Relaxed structures from a DFT study of these cases:
- Si vacancy in CaSi (Cmcm)
- Ca vacancy in CaSi (Cmcm)
- interstitial Ca in CaSi (Cmcm)
- interstitial Si in CaSi (Cmcm)
- Ca on Si's site in CaSi (Cmcm)
- off-center Si on Ca's site in CaSi (Cmcm)

They can include metastable forms and reference structures, such as a clean host or a free molecule. Learned potentials proposed many of the starting structures, and made any amorphous part.

A periodic cell (97 Ca and 96 Si atoms), relaxed in r2SCAN:
193
Lattice="18.1687 0 0 -9.0843 10.7048 -11.6969 -9.0843 10.7048 11.6969" pbc="T T T"
Si -6.75 11.389 -10.7
Si -2.271 11.438 -10.719
Si 2.208 11.389 -10.7
Si 6.813 11.409 -10.637
Si -6.804 9.95 -8.752
Si 2.262 9.95 -8.752
Si -2.271 9.974 -8.763
Si 6.813 9.962 -8.753
Ca -9.064 12.206 -8.782
Ca -4.532 12.189 -8.764
Ca -0.011 12.189 -8.764
Ca 4.522 12.206 -8.782
Ca -4.543 9.228 -6.815
Ca 0.001 9.228 -6.815
Ca 4.538 9.226 -6.814
Ca 9.088 9.226 -6.814
Si -6.809 11.445 -6.821
Si -2.271 11.449 -6.819
Si 2.267 11.445 -6.821
Si 6.813 11.453 -6.823
Ca -11.355 14.589 -6.785
Ca -6.803 14.579 -6.808
Ca -2.271 14.579 -6.822
Ca 2.261 14.579 -6.808
Si 4.542 4.619 -4.875
Si 9.085 4.619 -4.875
Si 0.032 4.652 -4.928
Si 13.594 4.652 -4.928
Ca 2.277 6.844 -4.877
Ca 6.813 6.833 -4.869
Ca 11.35 6.844 -4.877
Ca -2.271 6.898 -4.923
Si -6.813 9.976 -4.87
Si -2.271 9.987 -4.871
Si 2.271 9.976 -4.87
Si 6.813 9.968 -4.873
Ca -9.085 12.189 -4.875
Ca -4.542 12.191 -4.868
Ca 0 12.191 -4.868
Ca 4.542 12.189 -4.875
Si -9.079 15.327 -4.866
Si -4.537 15.326 -4.87
Si -0.005 15.326 -4.87
Si 4.537 15.327 -4.866
Ca -2.271 4.085 -3.235
Ca 2.252 3.867 -2.938
Ca 6.813 3.87 -2.923
Ca 11.374 3.867 -2.938
Si -4.552 6.094 -2.938
Si 0.01 6.094 -2.938
Si 4.539 6.082 -2.921
Si 9.087 6.082 -2.921
Ca -4.543 9.222 -2.921
Ca 0.001 9.222 -2.921
Ca 4.542 9.22 -2.922
Ca 9.084 9.22 -2.922
Si -6.815 11.441 -2.921
Si -2.271 11.444 -2.918
Si 2.273 11.441 -2.921
Si 6.813 11.436 -2.925
Ca -11.355 14.568 -2.923
Ca -6.81 14.572 -2.922
Ca -2.271 14.575 -2.92
Ca 2.268 14.572 -2.922
Si -13.626 16.782 -2.918
Si -9.085 16.782 -2.918
Si -4.539 16.794 -2.919
Si -0.003 16.794 -2.919
Ca 0.309 1.368 -0.975
Ca 13.317 1.368 -0.975
Ca 4.554 1.473 -0.975
Ca 9.073 1.473 -0.975
Ca 15.898 2.525 -0.975
Si -0.062 4.537 -0.975
Si 13.688 4.537 -0.975
Si 4.532 4.608 -0.975
Si 9.094 4.608 -0.975
Ca -2.271 6.808 -0.975
Ca 2.245 6.816 -0.975
Ca 6.813 6.83 -0.975
Ca 11.381 6.816 -0.975
Si -6.814 9.967 -0.975
Si -2.271 9.967 -0.975
Si 2.272 9.967 -0.975
Si 6.813 9.965 -0.975
Ca -9.086 12.183 -0.975
Ca -4.543 12.187 -0.975
Ca 0.001 12.187 -0.975
Ca 4.544 12.183 -0.975
Si -9.086 15.311 -0.975
Si -4.539 15.322 -0.975
Si -0.003 15.322 -0.975
Si 4.544 15.311 -0.975
Ca -11.355 17.53 -0.975
Ca -6.821 17.522 -0.975
Ca 2.279 17.522 -0.975
Ca -2.271 17.56 -0.975
Ca 2.252 3.867 0.988
Ca 6.813 3.87 0.973
Ca 11.374 3.867 0.988
Si -4.552 6.094 0.989
Si 0.01 6.094 0.989
Si 4.539 6.082 0.971
Si 9.087 6.082 0.971
Ca -4.543 9.222 0.971
Ca 0.001 9.222 0.971
Ca 4.542 9.22 0.973
Ca 9.084 9.22 0.973
Si -6.815 11.441 0.972
Si -2.271 11.444 0.969
Si 2.273 11.441 0.972
Si 6.813 11.436 0.976
Ca -11.355 14.568 0.974
Ca -6.81 14.572 0.973
Ca -2.271 14.575 0.971
Ca 2.268 14.572 0.973
Si -13.626 16.782 0.968
Si -9.085 16.782 0.968
Si -4.539 16.794 0.97
Si -0.003 16.794 0.97
Ca -13.601 19.908 0.988
Ca -9.11 19.908 0.988
Ca -4.565 19.905 0.98
Ca 0.022 19.905 0.98
Ca -2.271 4.085 1.285
Si 4.542 4.619 2.926
Si 9.085 4.619 2.926
Ca 2.277 6.844 2.927
Ca 6.813 6.833 2.919
Ca 11.35 6.844 2.927
Si -6.813 9.976 2.92
Si -2.271 9.987 2.921
Si 2.271 9.976 2.92
Si 6.813 9.968 2.924
Ca -9.085 12.189 2.925
Ca -4.542 12.191 2.919
Ca 0 12.191 2.919
Ca 4.542 12.189 2.925
Si -9.079 15.327 2.917
Si -4.537 15.326 2.92
Si -0.005 15.326 2.92
Si 4.537 15.327 2.917
Ca -11.355 17.545 2.91
Ca -6.809 17.541 2.915
Ca -2.271 17.533 2.923
Ca 2.267 17.541 2.915
Si 0.032 4.652 2.979
Si 13.594 4.652 2.979
Ca -2.271 6.898 2.973
Ca -11.355 14.589 4.836
Si -13.638 16.825 4.84
Si -9.073 16.825 4.84
Si -4.553 6.121 4.907
Si 0.011 6.121 4.907
Si 4.545 6.091 4.876
Si 9.081 6.091 4.876
Ca -4.543 9.228 4.865
Ca 0.001 9.228 4.865
Ca 4.538 9.226 4.864
Ca 9.088 9.226 4.864
Si -6.809 11.445 4.872
Si -2.271 11.449 4.869
Si 2.267 11.445 4.872
Si 6.813 11.453 4.873
Ca -6.803 14.579 4.859
Ca -2.271 14.579 4.873
Ca 2.261 14.579 4.859
Si -4.539 16.796 4.872
Si -0.003 16.796 4.872
Ca -2.271 6.84 6.838
Ca 2.275 6.837 6.832
Ca 6.813 6.829 6.825
Ca 11.352 6.837 6.832
Si -6.804 9.95 6.802
Si 2.262 9.95 6.802
Si -2.271 9.974 6.814
Si 6.813 9.962 6.804
Ca -9.064 12.206 6.833
Ca -4.532 12.189 6.814
Ca -0.011 12.189 6.814
Ca 4.522 12.206 6.833
Si 6.813 11.409 8.688
Ca -4.517 9.204 8.759
Ca -0.025 9.204 8.759
Ca 4.52 9.2 8.768
Ca 9.107 9.2 8.768
Si -6.75 11.389 8.75
Si -2.271 11.438 8.77
Si 2.208 11.389 8.75
Si -6.748 9.905 10.722
Si 2.206 9.905 10.722
Si -2.271 9.968 10.722
Si 6.813 10.015 10.722

A periodic cell (96 Ca and 97 Si atoms), relaxed in r2SCAN:
193
Lattice="18.1687 0 0 -9.0843 10.7048 -11.6969 -9.0843 10.7048 11.6969" pbc="T T T"
Si -6.823 11.447 -10.719
Si 2.28 11.447 -10.719
Si -2.271 11.45 -10.726
Si 6.813 11.418 -10.625
Si -6.815 9.974 -8.773
Si -2.271 9.979 -8.78
Si 2.273 9.974 -8.773
Ca -4.547 12.189 -8.776
Ca 0.005 12.189 -8.776
Si 6.813 9.879 -8.718
Ca -9.073 12.153 -8.728
Ca 4.531 12.153 -8.728
Ca -4.546 9.231 -6.833
Ca 0.004 9.231 -6.833
Ca 4.544 9.204 -6.805
Ca 9.083 9.204 -6.805
Si -6.808 11.433 -6.81
Si -2.271 11.444 -6.826
Si 2.266 11.433 -6.81
Si 6.813 11.418 -6.819
Ca -6.792 14.57 -6.792
Ca -2.271 14.571 -6.826
Ca 2.25 14.57 -6.792
Ca -11.355 14.596 -6.711
Si 0.068 4.651 -4.977
Si 13.559 4.651 -4.977
Si 4.539 4.608 -4.869
Si 9.088 4.608 -4.869
Ca 2.279 6.834 -4.878
Ca 6.813 6.825 -4.867
Ca 11.348 6.834 -4.878
Ca -2.271 6.878 -4.921
Si -6.81 9.961 -4.866
Si -2.271 9.975 -4.88
Si 2.268 9.961 -4.866
Si 6.813 9.968 -4.853
Ca -9.082 12.18 -4.861
Ca -4.538 12.182 -4.867
Ca -0.004 12.182 -4.867
Ca 4.54 12.18 -4.861
Si -4.535 15.319 -4.866
Si -0.007 15.319 -4.866
Si -9.069 15.337 -4.844
Si 4.527 15.337 -4.844
Ca -2.271 3.82 -3.525
Si -4.536 6.068 -2.962
Si -0.006 6.068 -2.962
Ca 2.229 3.863 -2.935
Ca 6.813 3.871 -2.918
Ca 11.398 3.863 -2.935
Si 4.538 6.082 -2.923
Si 9.088 6.082 -2.923
Ca -4.535 9.21 -2.928
Ca -0.007 9.21 -2.928
Ca 4.541 9.214 -2.917
Ca 9.085 9.214 -2.917
Si -6.809 11.431 -2.92
Si -2.271 11.428 -2.918
Si 2.267 11.431 -2.92
Si 6.813 11.441 -2.917
Ca -11.355 14.58 -2.907
Ca -6.805 14.572 -2.915
Ca -2.271 14.57 -2.92
Ca 2.263 14.572 -2.915
Si -13.636 16.803 -2.907
Si -9.075 16.803 -2.907
Si -4.535 16.792 -2.919
Si -0.007 16.792 -2.919
Ca -0.065 1.472 -0.975
Ca 4.532 1.489 -0.975
Ca 9.094 1.489 -0.975
Ca 13.691 1.472 -0.975
Si -2.271 3.389 -0.975
Si -0.159 4.56 -0.975
Si 4.501 4.61 -0.975
Si 9.125 4.61 -0.975
Si 13.785 4.56 -0.975
Ca -2.271 6.762 -0.975
Ca 2.242 6.827 -0.975
Ca 6.813 6.827 -0.975
Ca 11.384 6.827 -0.975
Si -2.271 9.945 -0.975
Si -6.807 9.956 -0.975
Si 2.264 9.956 -0.975
Si 6.813 9.966 -0.975
Ca -9.08 12.185 -0.975
Ca -4.539 12.177 -0.975
Ca -0.003 12.177 -0.975
Ca 4.538 12.185 -0.975
Si -9.078 15.324 -0.975
Si -4.537 15.32 -0.975
Si -0.005 15.32 -0.975
Si 4.535 15.324 -0.975
Ca -6.802 17.548 -0.975
Ca 2.26 17.548 -0.975
Ca -11.355 17.55 -0.975
Ca -2.271 17.552 -0.975
Ca 2.229 3.863 0.986
Ca 6.813 3.871 0.968
Ca 11.398 3.863 0.986
Si -4.536 6.068 1.012
Si -0.006 6.068 1.012
Si 4.538 6.082 0.974
Si 9.088 6.082 0.974
Ca -4.535 9.21 0.979
Ca -0.007 9.21 0.979
Ca 4.541 9.214 0.968
Ca 9.085 9.214 0.968
Si -6.809 11.431 0.97
Si -2.271 11.428 0.969
Si 2.267 11.431 0.97
Si 6.813 11.441 0.968
Ca -11.355 14.58 0.957
Ca -6.805 14.572 0.965
Ca -2.271 14.57 0.97
Ca 2.263 14.572 0.965
Si -13.636 16.803 0.958
Si -9.075 16.803 0.958
Si -4.535 16.792 0.969
Si -0.007 16.792 0.969
Ca -13.633 19.938 0.969
Ca -9.078 19.938 0.969
Ca -4.526 19.939 0.979
Ca -0.016 19.939 0.979
Ca -2.271 3.82 1.575
Si 4.539 4.608 2.92
Si 9.088 4.608 2.92
Ca 2.279 6.834 2.929
Ca 6.813 6.825 2.917
Ca 11.348 6.834 2.929
Si -6.81 9.961 2.917
Si -2.271 9.975 2.931
Si 2.268 9.961 2.917
Si 6.813 9.968 2.903
Ca -9.082 12.18 2.912
Ca -4.538 12.182 2.918
Ca -0.004 12.182 2.918
Ca 4.54 12.18 2.912
Si -9.069 15.337 2.895
Si -4.535 15.319 2.917
Si -0.007 15.319 2.917
Si 4.527 15.337 2.895
Ca -2.271 17.522 2.935
Ca -11.355 17.563 2.888
Ca -6.794 17.551 2.905
Ca 2.251 17.551 2.905
Si 0.068 4.651 3.028
Si 13.559 4.651 3.028
Ca -2.271 6.878 2.971
Ca -11.355 14.596 4.762
Ca -6.792 14.57 4.842
Ca 2.25 14.57 4.842
Si -13.643 16.833 4.814
Si -9.068 16.833 4.814
Si -4.559 6.129 4.933
Si 0.016 6.129 4.933
Si 4.544 6.072 4.869
Si 9.083 6.072 4.869
Ca -4.546 9.231 4.884
Ca 0.004 9.231 4.884
Ca 4.544 9.204 4.855
Ca 9.083 9.204 4.855
Si -6.808 11.433 4.861
Si -2.271 11.444 4.876
Si 2.266 11.433 4.861
Si 6.813 11.418 4.869
Ca -2.271 14.571 4.876
Si -4.541 16.777 4.878
Si -0.002 16.777 4.878
Ca 2.291 6.846 6.843
Ca 6.813 6.817 6.813
Ca 11.336 6.846 6.843
Si 6.813 9.879 6.768
Si -6.815 9.974 6.823
Si -2.271 9.979 6.831
Si 2.273 9.974 6.823
Ca -9.073 12.153 6.778
Ca -4.547 12.189 6.826
Ca 0.005 12.189 6.826
Ca 4.531 12.153 6.778
Ca -2.271 6.858 6.859
Si 6.813 11.418 8.675
Ca -4.549 9.233 8.778
Ca 0.006 9.233 8.778
Ca 4.558 9.234 8.768
Ca 9.068 9.234 8.768
Si -6.823 11.447 8.769
Si 2.28 11.447 8.769
Si -2.271 11.45 8.777
Si -6.828 9.982 10.722
Si -2.271 9.978 10.722
Si 2.286 9.982 10.722
Si 6.813 9.996 10.722

A periodic cell (96 Ca and 97 Si atoms), relaxed in r2SCAN:
193
Lattice="18.1687 0 0 -9.0843 10.7048 -11.6969 -9.0843 10.7048 11.6969" pbc="T T T"
Si -2.299 11.304 -10.73
Si 2.299 11.304 -10.73
Si -6.809 11.436 -10.716
Si 6.809 11.436 -10.716
Si -2.372 9.812 -8.773
Si 2.372 9.812 -8.773
Si -6.824 9.962 -8.773
Si 6.824 9.962 -8.773
Ca 0 11.48 -8.773
Ca -9.084 12.183 -8.773
Ca -4.503 12.162 -8.773
Ca 4.503 12.162 -8.773
Ca -2.173 14.585 -6.898
Ca 2.173 14.585 -6.898
Ca -4.585 9.172 -6.809
Ca 4.585 9.172 -6.809
Ca 9.084 9.221 -6.822
Si -2.299 11.304 -6.815
Si 2.299 11.304 -6.815
Si -6.809 11.436 -6.83
Si 6.809 11.436 -6.83
Ca -11.367 14.575 -6.834
Ca -6.802 14.575 -6.834
Ca 0 9.087 -6.747
Ca 0 12.188 -5.013
Si 0 4.596 -4.854
Si 4.56 4.603 -4.857
Si 9.084 4.618 -4.857
Si 13.608 4.603 -4.857
Ca -2.284 6.799 -4.855
Ca 2.284 6.799 -4.855
Ca 6.817 6.83 -4.866
Ca 11.352 6.83 -4.866
Si -6.818 9.974 -4.871
Si 6.818 9.974 -4.871
Ca -9.084 12.191 -4.887
Ca -4.516 12.177 -4.903
Ca 4.516 12.177 -4.903
Si -9.084 15.318 -4.888
Si -4.525 15.314 -4.895
Si 4.525 15.314 -4.895
Si 0 15.41 -4.909
Si -2.29 9.888 -4.847
Si 2.29 9.888 -4.847
Si -2.258 11.427 -2.959
Si 2.258 11.427 -2.959
Ca -2.25 14.575 -2.964
Ca 2.25 14.575 -2.964
Ca -2.282 3.866 -2.902
Ca 2.282 3.866 -2.902
Ca 6.834 3.871 -2.885
Ca 11.335 3.871 -2.885
Si -4.547 6.072 -2.91
Si 0 6.075 -2.913
Si 4.547 6.072 -2.91
Si 9.084 6.109 -2.928
Ca -4.545 9.221 -2.918
Ca 0 9.212 -2.924
Ca 4.545 9.221 -2.918
Ca 9.084 9.241 -2.912
Si -6.801 11.463 -2.944
Si 6.801 11.463 -2.944
Ca -11.366 14.571 -2.946
Ca -6.802 14.571 -2.946
Si -13.632 16.777 -2.939
Si -9.084 16.78 -2.936
Si -4.537 16.777 -2.939
Si 0 16.814 -2.921
Ca 0 1.486 -0.962
Si 0 4.614 -0.96
Si 4.559 4.609 -0.953
Si 13.61 4.609 -0.953
Ca -2.271 6.832 -0.972
Ca 2.271 6.832 -0.972
Ca 6.781 6.883 -0.999
Ca 11.388 6.883 -0.999
Si -6.797 10.016 -0.988
Si -2.262 9.983 -0.984
Si 2.262 9.983 -0.984
Si 6.797 10.016 -0.988
Ca -9.084 12.21 -0.998
Ca -4.52 12.201 -0.999
Ca 0 12.187 -1.003
Ca 4.52 12.201 -0.999
Si -9.084 15.301 -0.995
Si -4.524 15.308 -0.991
Si 0 15.322 -0.991
Si 4.524 15.308 -0.991
Ca -11.368 17.503 -0.993
Ca -6.8 17.503 -0.993
Ca -2.267 17.535 -0.982
Ca 2.267 17.535 -0.982
Ca 4.569 1.472 -0.945
Ca 13.6 1.472 -0.945
Si 9.084 4.705 -0.94
Ca 9.084 1.484 -0.835
Si 9.084 6.424 0.814
Ca -9.084 19.792 0.899
Ca -2.283 3.87 0.985
Ca 2.283 3.87 0.985
Ca 6.911 3.88 1.049
Ca 11.258 3.88 1.049
Si -4.535 6.101 0.967
Si 0 6.09 0.979
Si 4.535 6.101 0.967
Ca 0 9.227 0.971
Ca -4.525 9.259 0.959
Ca 4.525 9.259 0.959
Ca 9.084 9.359 0.959
Si -2.259 11.448 0.969
Si 2.259 11.448 0.969
Si -6.792 11.49 0.96
Si 6.792 11.49 0.96
Ca -11.369 14.573 0.963
Ca -6.8 14.573 0.963
Ca -2.259 14.569 0.965
Ca 2.259 14.569 0.965
Si -9.084 16.746 0.963
Si -13.641 16.767 0.965
Si -4.527 16.767 0.965
Si 0 16.783 0.968
Ca -13.669 19.877 0.96
Ca -4.499 19.877 0.96
Ca 0 19.926 0.974
Si 9.084 3.276 2.924
Si 0 4.618 2.924
Si 4.568 4.637 2.924
Si 13.601 4.637 2.924
Si 9.084 5.452 2.924
Ca -2.276 6.841 2.924
Ca 2.276 6.841 2.924
Ca 6.66 7.022 2.924
Ca 11.509 7.022 2.924
Si -6.795 10.049 2.924
Si -2.261 9.98 2.924
Si 2.261 9.98 2.924
Si 6.795 10.049 2.924
Ca -9.084 12.225 2.924
Ca -4.518 12.208 2.924
Ca 0 12.193 2.924
Ca 4.518 12.208 2.924
Si -9.084 15.297 2.924
Si -4.525 15.308 2.924
Si 0 15.321 2.924
Si 4.525 15.308 2.924
Ca -11.366 17.483 2.924
Ca -6.803 17.483 2.924
Ca -2.262 17.525 2.924
Ca 2.262 17.525 2.924
Si -4.535 6.101 4.881
Si 0 6.09 4.87
Si 4.535 6.101 4.881
Ca 0 9.227 4.877
Ca -4.525 9.259 4.89
Ca 4.525 9.259 4.89
Ca 9.084 9.359 4.889
Si -2.259 11.448 4.88
Si 2.259 11.448 4.88
Si -6.792 11.49 4.888
Si 6.792 11.49 4.888
Ca -11.369 14.573 4.885
Ca -6.8 14.573 4.885
Ca -2.259 14.569 4.884
Ca 2.259 14.569 4.884
Si -9.084 16.746 4.886
Si -13.641 16.767 4.884
Si -4.527 16.767 4.884
Si 0 16.783 4.88
Si 9.084 6.424 5.035
Ca -2.271 6.832 6.82
Ca 2.271 6.832 6.82
Ca 6.781 6.883 6.847
Ca 11.388 6.883 6.847
Si -6.797 10.016 6.836
Si -2.262 9.983 6.832
Si 2.262 9.983 6.832
Si 6.797 10.016 6.836
Ca -9.084 12.21 6.846
Ca -4.52 12.201 6.847
Ca 4.52 12.201 6.847
Ca 0 12.187 6.851
Ca -4.545 9.221 8.767
Ca 0 9.212 8.773
Ca 4.545 9.221 8.767
Ca 9.084 9.241 8.761
Si -2.258 11.427 8.808
Si 2.258 11.427 8.808
Si -6.801 11.463 8.793
Si 6.801 11.463 8.793
Si -2.29 9.888 10.696
Si 2.29 9.888 10.696
Si -6.818 9.974 10.72
Si 6.818 9.974 10.72

A periodic cell (95 Ca and 96 Si atoms), relaxed in r2SCAN:
191
Lattice="18.1687 0 0 -9.0843 10.7048 -11.6969 -9.0843 10.7048 11.6969" pbc="T T T"
Si -2.271 11.438 -10.723
Si 6.813 11.427 -10.734
Si -6.826 11.451 -10.731
Si 2.283 11.451 -10.731
Si -6.818 9.978 -8.78
Si -2.271 9.967 -8.778
Si 2.276 9.978 -8.78
Si 6.813 9.982 -8.774
Ca -9.087 12.194 -8.782
Ca -4.545 12.185 -8.775
Ca 0.003 12.185 -8.775
Ca 4.545 12.194 -8.782
Ca -4.541 9.218 -6.824
Ca -0.001 9.218 -6.824
Ca 4.543 9.228 -6.828
Ca 9.084 9.228 -6.828
Si -6.815 11.442 -6.826
Si -2.271 11.426 -6.82
Si 2.272 11.442 -6.826
Si 6.813 11.451 -6.825
Ca -11.355 14.581 -6.829
Ca -6.815 14.574 -6.826
Ca -2.271 14.567 -6.825
Ca 2.273 14.574 -6.826
Si 0.039 4.64 -4.878
Si 4.558 4.624 -4.876
Si 9.069 4.624 -4.876
Si 13.587 4.64 -4.878
Ca 2.29 6.841 -4.872
Ca 6.813 6.842 -4.877
Ca 11.337 6.841 -4.872
Si -2.271 9.944 -4.872
Si -6.816 9.973 -4.876
Si 2.274 9.973 -4.876
Si 6.813 9.978 -4.877
Ca -9.084 12.192 -4.874
Ca -4.539 12.176 -4.873
Ca -0.003 12.176 -4.873
Ca 4.542 12.192 -4.874
Si -9.085 15.325 -4.874
Si -4.544 15.314 -4.874
Si 0.002 15.314 -4.874
Si 4.543 15.325 -4.874
Ca -2.271 6.72 -4.799
Ca 2.292 3.887 -2.924
Ca 6.813 3.87 -2.924
Ca 11.335 3.887 -2.924
Si -4.601 6.08 -2.924
Si 0.058 6.08 -2.924
Si 4.562 6.09 -2.924
Si 9.064 6.09 -2.924
Ca -4.542 9.198 -2.924
Ca 0 9.198 -2.924
Ca 4.546 9.228 -2.924
Ca 9.081 9.228 -2.924
Si -6.813 11.438 -2.924
Si -2.271 11.418 -2.924
Si 2.271 11.438 -2.924
Si 6.813 11.446 -2.924
Ca -11.355 14.579 -2.924
Ca -6.814 14.572 -2.924
Ca -2.271 14.563 -2.924
Ca 2.272 14.572 -2.924
Si -13.627 16.796 -2.924
Si -9.084 16.796 -2.924
Si -4.542 16.782 -2.924
Si 0 16.782 -2.924
Ca -0.062 1.524 -1.023
Ca 4.54 1.485 -0.976
Ca 9.086 1.485 -0.976
Ca 13.688 1.524 -1.023
Si 0.039 4.64 -0.971
Si 4.558 4.624 -0.972
Si 9.069 4.624 -0.972
Si 13.587 4.64 -0.971
Ca -2.271 6.72 -1.049
Ca 2.29 6.841 -0.976
Ca 6.813 6.842 -0.971
Ca 11.337 6.841 -0.976
Si -2.271 9.944 -0.977
Si -6.816 9.973 -0.972
Si 2.274 9.973 -0.972
Si 6.813 9.978 -0.972
Ca -9.084 12.192 -0.974
Ca -4.539 12.176 -0.976
Ca -0.003 12.176 -0.976
Ca 4.542 12.192 -0.974
Si -9.085 15.325 -0.974
Si -4.544 15.314 -0.974
Si 0.002 15.314 -0.974
Si 4.543 15.325 -0.974
Ca -11.355 17.544 -0.973
Ca -6.811 17.54 -0.974
Ca -2.271 17.521 -0.969
Ca 2.268 17.54 -0.974
Ca -2.271 3.88 0.935
Ca 2.271 3.871 0.965
Ca 6.813 3.868 0.977
Ca 11.355 3.871 0.965
Si -4.553 6.1 0.97
Si 0.011 6.1 0.97
Si 4.546 6.09 0.98
Si 9.081 6.09 0.98
Ca -4.541 9.218 0.975
Ca -0.001 9.218 0.975
Ca 4.543 9.228 0.979
Ca 9.084 9.228 0.979
Si -6.815 11.442 0.978
Si -2.271 11.426 0.972
Si 2.272 11.442 0.978
Si 6.813 11.451 0.977
Ca -11.355 14.581 0.981
Ca -6.815 14.574 0.978
Ca -2.271 14.567 0.977
Ca 2.273 14.574 0.978
Si -13.627 16.794 0.976
Si -9.084 16.794 0.976
Si -4.544 16.785 0.976
Si 0.001 16.785 0.976
Ca -13.632 19.932 0.969
Ca -9.079 19.932 0.969
Ca -4.544 19.928 0.972
Ca 0.002 19.928 0.972
Si 0 4.628 2.915
Si 4.542 4.613 2.923
Si 9.085 4.613 2.923
Si 13.626 4.628 2.915
Ca -2.271 6.838 2.911
Ca 2.276 6.841 2.93
Ca 6.813 6.834 2.929
Ca 11.351 6.841 2.93
Si -6.818 9.978 2.932
Si -2.271 9.967 2.929
Si 2.276 9.978 2.932
Si 6.813 9.982 2.926
Ca -9.087 12.194 2.933
Ca -4.545 12.185 2.926
Ca 0.003 12.185 2.926
Ca 4.545 12.194 2.933
Si -9.084 15.333 2.934
Si -4.542 15.317 2.925
Si 0 15.317 2.925
Si 4.542 15.333 2.934
Ca -11.355 17.542 2.937
Ca -6.808 17.546 2.918
Ca -2.271 17.539 2.92
Ca 2.266 17.546 2.918
Si -4.542 6.089 4.872
Si 0 6.089 4.872
Si 4.541 6.08 4.872
Si 9.086 6.08 4.872
Ca -4.548 9.227 4.879
Ca 0.006 9.227 4.879
Ca 4.54 9.224 4.876
Ca 9.086 9.224 4.876
Si -2.271 11.438 4.875
Si 6.813 11.427 4.886
Si -6.826 11.451 4.882
Si 2.283 11.451 4.882
Ca -11.355 14.585 4.914
Ca -6.813 14.576 4.884
Ca -2.271 14.573 4.871
Ca 2.271 14.576 4.884
Si -13.637 16.805 4.878
Si -9.073 16.805 4.878
Si -4.539 16.795 4.869
Si -0.003 16.795 4.869
Ca -2.271 6.839 6.822
Ca 2.274 6.835 6.822
Ca 6.813 6.816 6.817
Ca 11.353 6.835 6.822
Si 6.813 9.91 6.803
Si -6.824 9.983 6.826
Si -2.271 9.969 6.826
Si 2.282 9.983 6.826
Ca -4.544 12.19 6.824
Ca 0.002 12.19 6.824
Ca -9.146 12.229 6.871
Ca 4.604 12.229 6.871
Ca -4.55 9.229 8.773
Ca 0.008 9.229 8.773
Ca 4.538 9.215 8.773
Ca 9.088 9.215 8.773
Si 6.813 11.325 8.773
Si -2.271 11.441 8.773
Si -6.83 11.455 8.773
Si 2.288 11.455 8.773
Si 6.813 9.91 10.742
Si -6.824 9.983 10.719
Si -2.271 9.969 10.72
Si 2.282 9.983 10.719
